Relaxed structures from a DFT study of one Rh atom on free-standing pristine monolayer 1T-HfS2

They can include metastable forms and reference structures, such as a clean host or a free molecule. Learned potentials proposed many of the starting structures, and made any amorphous part.

A slab (Hf16RhS32, net moment 3 μB), relaxed in r2SCAN+rVV10:
49
Lattice="14.5334 0 0 -7.2667 12.5863 0 0 0 17" pbc="T T F"
S 0.906 2.634 6.648
S 8.173 8.868 6.632
S 4.552 2.63 6.672
S 8.174 2.608 6.684
S 11.795 2.63 6.673
S 6.363 5.749 6.659
S 9.983 5.749 6.659
S -0.91 5.777 6.657
S 2.722 5.777 6.657
S -2.729 8.925 6.678
S 0.906 8.923 6.676
S 4.542 8.925 6.678
S -4.488 12.093 6.652
S -0.901 12.059 6.691
S 2.714 12.059 6.692
S 6.3 12.094 6.653
Hf -6.361 11.02 7.9
Hf -0.894 1.597 8.109
Hf 2.707 1.595 8.108
Hf 6.351 1.574 8.127
Hf 9.995 1.572 8.128
Hf 0.906 4.731 8.093
Hf 4.533 4.711 8.096
Hf 8.173 4.708 8.11
Hf 11.811 4.711 8.097
Hf 6.349 7.833 8.087
Hf 9.996 7.835 8.086
Hf -0.909 7.861 8.104
Hf 2.721 7.863 8.104
Hf -2.71 11.01 8.126
Hf 0.906 11.013 8.13
Hf 4.525 11.009 8.128
S 4.523 0.522 9.549
S -0.916 3.703 9.54
S 2.729 3.703 9.539
S -2.724 6.808 9.533
S 0.906 6.817 9.542
S 4.537 6.807 9.533
S 8.173 6.822 9.534
S 8.173 0.528 9.564
S 11.824 0.522 9.55
S 0.908 0.685 9.566
S 6.355 3.674 9.551
S 9.991 3.675 9.551
S -4.494 9.896 9.562
S 6.305 9.894 9.563
S -0.905 9.952 9.559
S 2.717 9.952 9.56
Rh -6.362 11.052 10.368

A slab (Hf16RhS32, net moment 3 μB), relaxed in r2SCAN+rVV10:
49
Lattice="14.5334 0 0 -7.2667 12.5863 0 0 0 17" pbc="T T F"
S 4.576 2.649 6.733
S 8.211 2.649 6.733
S 6.393 5.8 6.729
S 0.913 2.634 6.787
S 11.874 2.634 6.787
S -0.873 5.789 6.787
S 2.745 5.798 6.767
S 10.041 5.798 6.767
S -2.686 8.935 6.784
S 0.94 8.935 6.784
S 4.562 8.973 6.782
S 8.225 8.973 6.783
S -4.528 12.059 6.78
S -0.873 12.069 6.757
S 2.782 12.06 6.78
S 6.394 12.081 6.772
Hf 2.767 1.6 8.148
Hf 10.02 1.6 8.148
Hf 6.393 7.879 8.134
Hf 6.394 1.581 8.183
Hf -2.687 4.734 8.216
Hf 0.941 4.733 8.216
Hf 4.569 4.741 8.184
Hf 8.219 4.741 8.185
Hf -4.511 7.888 8.211
Hf -0.873 7.887 8.227
Hf 2.764 7.888 8.211
Hf -2.691 11.037 8.21
Hf 0.945 11.036 8.21
Hf -0.874 1.548 8.267
Hf -6.34 11.054 8.277
Hf 4.594 11.055 8.276
S 4.596 0.561 9.617
S 8.191 0.561 9.618
S 2.778 3.692 9.626
S 6.393 3.697 9.605
S 10.009 3.692 9.626
S 4.593 6.831 9.62
S 8.194 6.831 9.62
S 1.091 0.607 9.726
S 11.694 0.608 9.727
S -0.873 3.686 9.667
S -2.695 6.837 9.653
S 0.949 6.837 9.653
S 6.393 9.878 9.705
S -4.503 9.987 9.668
S -0.873 9.991 9.651
S 2.756 9.987 9.667
Rh 6.393 12.112 10.271

A slab (Hf16RhS32, net moment 3 μB), relaxed in r2SCAN+rVV10:
49
Lattice="14.5334 0 0 -7.2667 12.5863 0 0 0 17" pbc="T T F"
S 1.22 2.707 6.737
S 11.492 2.707 6.737
S -0.91 5.786 6.885
S 2.793 5.812 6.963
S 6.357 5.791 7.047
S 9.92 5.812 6.963
S -2.766 8.933 6.985
S 0.946 8.933 6.986
S -0.91 12.04 7.014
S 4.553 2.607 7.058
S 8.16 2.607 7.058
S 4.558 8.976 7.142
S 8.155 8.976 7.142
S -4.638 12.036 7.119
S 2.817 12.036 7.12
S 6.356 11.999 7.217
Hf -0.911 1.951 7.548
Hf 0.968 4.8 8.325
Hf 11.744 4.8 8.325
Hf -0.911 7.875 8.337
Hf 6.357 1.574 8.448
Hf 2.716 1.535 8.529
Hf 9.998 1.534 8.53
Hf 4.555 4.71 8.46
Hf 8.158 4.71 8.459
Hf 2.761 7.897 8.471
Hf 6.356 7.87 8.53
Hf 9.951 7.897 8.47
Hf -2.72 11.003 8.454
Hf 0.899 11.002 8.455
Hf -6.345 11.052 8.753
Hf 4.524 11.052 8.754
Rh 13.62 0.529 9.513
S -0.91 3.503 9.496
S 2.655 3.707 9.846
S 10.058 3.707 9.846
S -2.68 6.774 9.814
S 0.859 6.774 9.814
S 4.583 0.508 9.893
S 8.129 0.508 9.894
S 6.357 3.672 9.909
S 4.512 6.783 9.928
S 8.2 6.782 9.928
S -0.91 9.915 9.861
S -4.435 9.888 9.983
S 2.614 9.887 9.983
S 6.357 9.856 10.079
S 1.298 0.414 10.259
S 11.411 0.411 10.263

A slab (Hf16RhS32, net moment 3 μB), relaxed in r2SCAN+rVV10:
49
Lattice="14.5334 0 0 -7.2667 12.5863 0 0 0 17" pbc="T T F"
S 11.419 2.926 6.52
S 6.115 12.211 6.456
S 1.159 2.696 6.85
S -0.913 5.874 6.858
S 2.685 12.06 6.88
S 8.049 2.653 7.041
S 2.836 5.793 6.989
S 4.715 8.815 7.04
S 0.936 8.929 6.955
S 9.839 5.894 7.074
S 4.453 2.527 7.243
S 6.356 5.765 7.197
S -2.835 9.012 7.199
S -1.062 12.039 7.155
Hf -1.123 1.969 7.436
S 8.231 9.042 7.557
S -5.08 11.957 7.586
Hf 9.909 1.629 8.239
Hf 4.628 11.062 8.154
Hf -2.772 4.824 8.283
Hf 0.916 4.759 8.279
Hf -0.889 7.874 8.378
Hf 2.738 7.892 8.428
Hf 0.96 11.026 8.396
Rh 7.259 12.585 8.501
Hf 6.302 1.562 8.602
Hf 4.523 4.697 8.571
Hf 8.15 4.713 8.619
Hf 6.347 7.83 8.719
Hf 10.034 7.763 8.715
Hf 2.629 1.526 8.844
Hf -2.644 10.958 8.763
S 12.335 0.632 9.413
S -0.969 3.547 9.442
Hf 8.389 10.62 9.564
S 8.324 0.548 9.845
S 10.097 3.578 9.8
S 0.905 6.822 9.801
S 2.808 10.061 9.756
S -2.577 6.693 9.924
S 6.326 3.659 10.043
S 2.546 3.773 9.958
S 4.427 6.795 10.01
S -0.786 9.934 9.96
S 4.574 0.529 10.118
S 8.175 6.714 10.14
S 6.104 9.894 10.145
S 1.143 0.378 10.544
S -4.156 9.661 10.479

A slab (Hf16RhS32, net moment 3 μB), relaxed in r2SCAN+rVV10:
49
Lattice="14.5334 0 0 -7.2667 12.5863 0 0 0 17" pbc="T T F"
S 4.542 2.635 6.73
S 8.179 2.635 6.736
S 6.362 5.785 6.732
S 0.877 2.634 6.782
S 11.847 2.632 6.783
S -0.9 5.79 6.784
S 2.719 5.795 6.768
S 10.013 5.792 6.757
S -2.712 8.93 6.783
S 0.918 8.934 6.788
S 4.542 8.965 6.788
S 8.193 8.963 6.779
S -4.557 12.048 6.781
S -0.898 12.063 6.768
S 2.757 12.059 6.79
S 6.367 12.08 6.771
Hf 2.737 1.596 8.133
Hf 6.364 7.872 8.147
Hf 6.371 1.584 8.187
Hf 9.99 1.594 8.153
Hf -2.719 4.735 8.212
Hf 0.917 4.737 8.211
Hf 4.543 4.742 8.185
Hf 8.195 4.745 8.182
Hf -4.536 7.886 8.207
Hf -0.901 7.885 8.229
Hf 2.74 7.893 8.217
Hf -2.72 11.037 8.211
Hf 0.924 11.031 8.219
Hf 13.624 1.566 8.277
Hf 8.157 11.035 8.275
Hf 4.591 11.057 8.269
S 4.548 0.559 9.62
S 8.173 0.557 9.629
S 2.748 3.678 9.62
S 6.362 3.687 9.605
S 9.977 3.7 9.62
S 4.56 6.82 9.626
S 8.18 6.811 9.617
S 1.012 0.594 9.705
S 11.688 0.64 9.731
S -0.902 3.69 9.668
S -2.722 6.833 9.651
S 0.922 6.83 9.654
S 6.39 9.824 9.724
S -4.533 9.977 9.667
S -0.902 9.987 9.654
S 2.74 9.984 9.669
Rh 6.344 12.066 10.27

A slab (Hf16RhS32, net moment 3 μB), relaxed in r2SCAN+rVV10:
49
Lattice="14.5334 0 0 -7.2667 12.5863 0 0 0 17" pbc="T T F"
Rh 0.905 0.48 6.73
S 4.539 2.604 7.332
S 8.169 2.6 7.349
S 11.797 2.604 7.333
S 0.899 2.713 7.294
S 6.346 5.754 7.347
S 9.991 5.754 7.346
S 8.169 8.905 7.332
S -4.397 11.981 7.27
S 6.205 11.987 7.276
S -0.899 5.76 7.38
S 2.702 5.76 7.379
S -2.714 8.897 7.373
S 0.902 8.894 7.395
S 4.518 8.9 7.374
S -0.894 12.031 7.381
S 2.7 12.03 7.383
Hf 2.7 1.535 8.724
Hf 13.633 1.538 8.724
Hf -6.364 11.044 8.732
Hf 6.349 1.555 8.79
Hf 9.986 1.554 8.791
Hf 4.531 4.703 8.788
Hf 8.168 4.704 8.773
Hf 11.806 4.703 8.789
Hf -0.924 7.85 8.815
Hf 2.726 7.85 8.815
Hf 6.355 7.858 8.784
Hf 9.981 7.857 8.783
Hf -2.725 10.99 8.85
Hf 0.9 11.01 8.817
Hf 0.902 4.712 8.866
Hf 4.528 10.991 8.854
S 0.902 0.509 10.229
S 4.513 0.53 10.219
S 8.168 0.522 10.243
S 11.823 0.532 10.221
S -0.93 3.618 10.218
S 2.733 3.617 10.216
S 6.355 3.656 10.216
S 9.981 3.656 10.216
S -2.746 6.793 10.233
S 4.55 6.793 10.232
S 8.169 6.802 10.213
S -4.578 9.958 10.212
S 6.383 9.957 10.213
S 0.902 6.791 10.27
S -0.915 9.942 10.266
S 2.72 9.942 10.267
